Relaxed surfaces of MgRhSi (Pnma)

Miller indices refer to the conventional cell with roughly a = 6.6 Å, b = 4.0 Å, c = 7.0 Å. A slab's termination, or an adsorbate's site, needn't be the most stable one. Unless it was free, the lattice is the bulk crystal's, which may come from another functional.

A (101) slab (8 Mg, 8 Rh and 8 Si atoms), relaxed in RPBE:
24
Lattice="4.055 0 0 0 9.7163 0 0 0 22.4331" pbc="T T F"
Si 1.014 6.999 7.22
Mg 1.014 4.23 7.333
Mg 3.041 9.123 7.324
Rh 3.041 2.161 7.952
Si 1.014 1.05 8.288
Rh 3.041 6.382 8.263
Rh 1.014 8.433 9.197
Si 3.041 4.158 9.252
Rh 1.014 3.023 9.899
Mg 3.041 0.898 10.347
Si 3.041 7.73 10.317
Mg 1.014 5.81 10.397
Mg 3.041 3.906 12.036
Si 1.014 1.986 12.116
Mg 1.014 8.818 12.086
Rh 3.041 6.693 12.534
Rh 3.041 1.283 13.236
Si 1.014 5.558 13.181
Si 3.041 8.667 14.145
Rh 1.014 3.335 14.171
Rh 1.014 7.555 14.481
Mg 1.014 0.594 15.109
Mg 3.041 5.486 15.1
Si 3.041 2.718 15.213

A (101) slab with H added as an adsorbate (1 H, 16 Mg, 16 Rh and 16 Si atoms), relaxed in RPBE with the first 24 atoms held:
49
Lattice="8.1099 0 0 0 9.7163 0 0 0 22.4331" pbc="T T F"
Si 1.014 6.999 5.97
Si 5.069 6.999 5.97
Mg 1.014 4.23 6.083
Mg 5.069 4.23 6.083
Mg 3.041 9.123 6.074
Mg 7.096 9.123 6.074
Rh 3.041 2.161 6.702
Rh 7.096 2.161 6.702
Si 1.014 1.05 7.038
Si 5.069 1.05 7.038
Rh 3.041 6.382 7.013
Rh 7.096 6.382 7.013
Rh 1.014 8.433 7.947
Rh 5.069 8.433 7.947
Si 3.041 4.158 8.002
Si 7.096 4.158 8.002
Rh 1.014 3.023 8.649
Rh 5.069 3.023 8.649
Mg 3.041 0.898 9.097
Mg 7.096 0.898 9.097
Mg 1.014 5.81 9.147
Mg 5.069 5.81 9.147
Si 3.041 7.73 9.067
Si 7.096 7.73 9.067
Mg 3.044 3.892 10.785
Mg 7.093 3.892 10.785
Mg 1.014 8.819 10.805
Mg 5.069 8.802 10.783
Si 1.014 1.989 10.864
Si 5.069 1.971 10.87
Rh 3.018 6.684 11.29
Rh 7.119 6.684 11.29
Si 1.014 5.536 11.939
Si 5.069 5.534 11.92
Rh 3.031 1.262 12
Rh 7.106 1.262 12
Si 3.07 8.648 12.787
Si 7.067 8.648 12.787
Rh 1.014 3.327 12.93
Rh 5.069 3.311 12.932
Rh 5.069 7.531 13.197
Rh 1.014 7.605 13.302
Mg 1.014 0.588 13.844
Mg 5.069 0.559 13.848
Mg 3.049 5.465 13.849
Mg 7.089 5.465 13.849
Si 3.04 2.691 13.972
Si 7.098 2.691 13.972
H 1.014 8.369 14.79

A (101) slab with H added as an adsorbate (1 H, 16 Mg, 16 Rh and 16 Si atoms), relaxed in RPBE with the first 24 atoms held:
49
Lattice="8.1099 0 0 0 9.7163 0 0 0 22.4331" pbc="T T F"
Si 1.014 6.999 5.97
Si 5.069 6.999 5.97
Mg 1.014 4.23 6.083
Mg 5.069 4.23 6.083
Mg 3.041 9.123 6.074
Mg 7.096 9.123 6.074
Rh 3.041 2.161 6.702
Rh 7.096 2.161 6.702
Si 1.014 1.05 7.038
Si 5.069 1.05 7.038
Rh 3.041 6.382 7.013
Rh 7.096 6.382 7.013
Rh 1.014 8.433 7.947
Rh 5.069 8.433 7.947
Si 3.041 4.158 8.002
Si 7.096 4.158 8.002
Rh 1.014 3.023 8.649
Rh 5.069 3.023 8.649
Mg 3.041 0.898 9.097
Mg 7.096 0.898 9.097
Mg 1.014 5.81 9.147
Mg 5.069 5.81 9.147
Si 3.041 7.73 9.067
Si 7.096 7.73 9.067
Mg 3.041 3.909 10.77
Mg 7.096 3.901 10.805
Mg 1.023 8.821 10.832
Mg 5.06 8.821 10.832
Si 1.038 1.995 10.868
Si 5.044 1.995 10.868
Rh 3.041 6.671 11.287
Rh 7.096 6.7 11.275
Rh 7.096 1.267 11.923
Si 1.001 5.55 11.93
Si 5.081 5.55 11.93
Rh 3.041 1.296 12.052
Rh 1.043 3.328 12.944
Rh 5.039 3.328 12.944
Si 3.041 8.676 12.908
Si 7.096 8.662 12.866
Rh 1.013 7.553 13.224
Rh 5.069 7.553 13.224
Mg 0.977 0.595 13.813
Mg 5.105 0.595 13.813
Mg 3.041 5.429 13.843
Mg 7.096 5.501 13.848
Si 7.096 2.747 13.864
Si 3.041 2.666 14.105
H 3.041 2.04 15.504

A (101) slab with CO added as an adsorbate (1 C, 16 Mg, 1 O, 16 Rh and 16 Si atoms), relaxed in RPBE with the first 24 atoms held:
50
Lattice="8.1099 0 0 0 9.7163 0 0 0 22.4331" pbc="T T F"
Si 1.014 6.999 5.97
Si 5.069 6.999 5.97
Mg 1.014 4.23 6.083
Mg 5.069 4.23 6.083
Mg 3.041 9.123 6.074
Mg 7.096 9.123 6.074
Rh 3.041 2.161 6.702
Rh 7.096 2.161 6.702
Si 1.014 1.05 7.038
Si 5.069 1.05 7.038
Rh 3.041 6.382 7.013
Rh 7.096 6.382 7.013
Rh 1.014 8.433 7.947
Rh 5.069 8.433 7.947
Si 3.041 4.158 8.002
Si 7.096 4.158 8.002
Rh 1.014 3.023 8.649
Rh 5.069 3.023 8.649
Mg 3.041 0.898 9.097
Mg 7.096 0.898 9.097
Mg 1.014 5.81 9.147
Mg 5.069 5.81 9.147
Si 3.041 7.73 9.067
Si 7.096 7.73 9.067
Mg 3.044 3.901 10.782
Mg 7.093 3.901 10.782
Mg 1.014 8.793 10.814
Mg 5.069 8.815 10.79
Si 1.014 1.973 10.858
Si 5.069 1.986 10.865
Rh 3.004 6.702 11.3
Rh 7.134 6.702 11.3
Si 1.014 5.512 11.938
Si 5.069 5.555 11.921
Rh 3.043 1.269 11.985
Rh 7.095 1.269 11.985
Si 3.059 8.665 12.798
Si 7.079 8.665 12.798
Rh 1.014 3.301 12.912
Rh 5.069 3.328 12.936
Rh 5.069 7.551 13.188
Rh 1.014 7.51 13.448
Mg 1.014 0.599 13.759
Mg 3.039 5.454 13.828
Mg 7.098 5.454 13.828
Mg 5.069 0.567 13.863
Si 3.038 2.697 13.965
Si 7.1 2.697 13.965
C 1.014 7.466 15.332
O 1.014 7.52 16.503
